Relaxed point defects in LaPr3Ga4O12 (Pm)

Each is one defect in a periodic cell, named by the atoms that it adds and removes. Nearby atoms may have rearranged, and its site needn't be the most stable one. Unless it was free, the lattice is the bulk crystal's, which may come from another functional.

Ga in place of one Pr atom (Ga17La4O48Pr11, charge -1, atomic moments summing to 0.8 μB), loosely relaxed in r2SCAN:
80
Lattice="-10.9791 0 0.0022 -5.4865 7.7648 -5.5011 -5.4865 -7.7648 -5.5011" pbc="T T T"
O -14.995 -1.595 -9.613
O -14.995 1.594 -9.613
O -20.351 -1.53 -9.541
O -20.35 1.531 -9.541
Ga -19.264 0 -8.694
O -17.162 0 -8.577
Ga -16.576 -1.925 -8.429
Ga -10.983 -1.904 -8.39
O -11.456 0 -8.446
Ga -16.576 1.924 -8.43
Ga -10.984 1.903 -8.39
Pr -13.809 0.002 -8.216
O -18.024 -2.331 -7.159
O -12.606 -2.26 -7.239
O -18.026 2.332 -7.16
O -12.607 2.261 -7.239
O -15.336 -1.576 -6.899
O -15.338 1.577 -6.897
O -9.933 -1.769 -6.748
O -9.934 1.769 -6.747
Pr -16.593 -3.88 -5.863
Pr -11.056 -3.862 -5.885
Pr -16.593 3.879 -5.863
Pr -11.056 3.861 -5.886
Ga -13.756 -5.814 -5.68
Ga -8.285 -5.829 -5.669
Ga -13.791 -1.943 -5.679
Ga -8.296 -1.91 -5.717
O -13.356 0 -5.736
Ga -13.791 1.943 -5.679
Ga -8.296 1.91 -5.717
Ga -13.756 5.814 -5.679
Ga -8.285 5.829 -5.669
O -14.227 -3.885 -5.581
O -8.68 -3.912 -5.569
O -14.228 3.885 -5.58
O -8.68 3.911 -5.569
La -10.958 0 -5.524
O -7.937 0 -5.495
La -5.575 0.001 -5.51
O -6.704 -5.55 -4.473
O -12.231 -5.452 -4.489
O -12.257 -2.281 -4.461
O -6.755 -2.272 -4.457
O -12.256 2.282 -4.462
O -6.754 2.272 -4.458
O -12.232 5.451 -4.488
O -6.705 5.55 -4.472
O -9.481 -1.684 -4.066
O -14.983 -1.619 -4.126
O -14.982 1.619 -4.125
O -9.479 1.684 -4.065
Pr -13.716 -3.9 -3.111
Pr -8.255 -3.882 -3.134
Pr -13.716 3.9 -3.11
Pr -8.255 3.88 -3.135
O -11.435 0 -2.992
O -5.955 0 -2.962
O -5.113 -3.906 -2.891
Ga -11.03 -1.955 -2.921
Ga -5.54 -1.959 -2.937
Ga -11.03 1.955 -2.921
Ga -5.54 1.959 -2.938
O -5.113 3.906 -2.89
O -10.617 -3.896 -2.829
Pr -8.342 0 -2.79
Pr -2.831 0 -2.761
O -10.616 3.895 -2.828
O -7.072 -2.29 -1.723
O -12.571 -2.246 -1.721
O -12.572 2.246 -1.721
O -7.073 2.29 -1.724
O -4.324 -1.647 -1.395
O -4.326 1.646 -1.394
O -9.833 -1.638 -1.335
O -9.833 1.638 -1.335
O -7.863 0 -0.292
O -2.411 0 -0.27
La -5.5 0 -0.052
La -0.023 0.001 -0.001
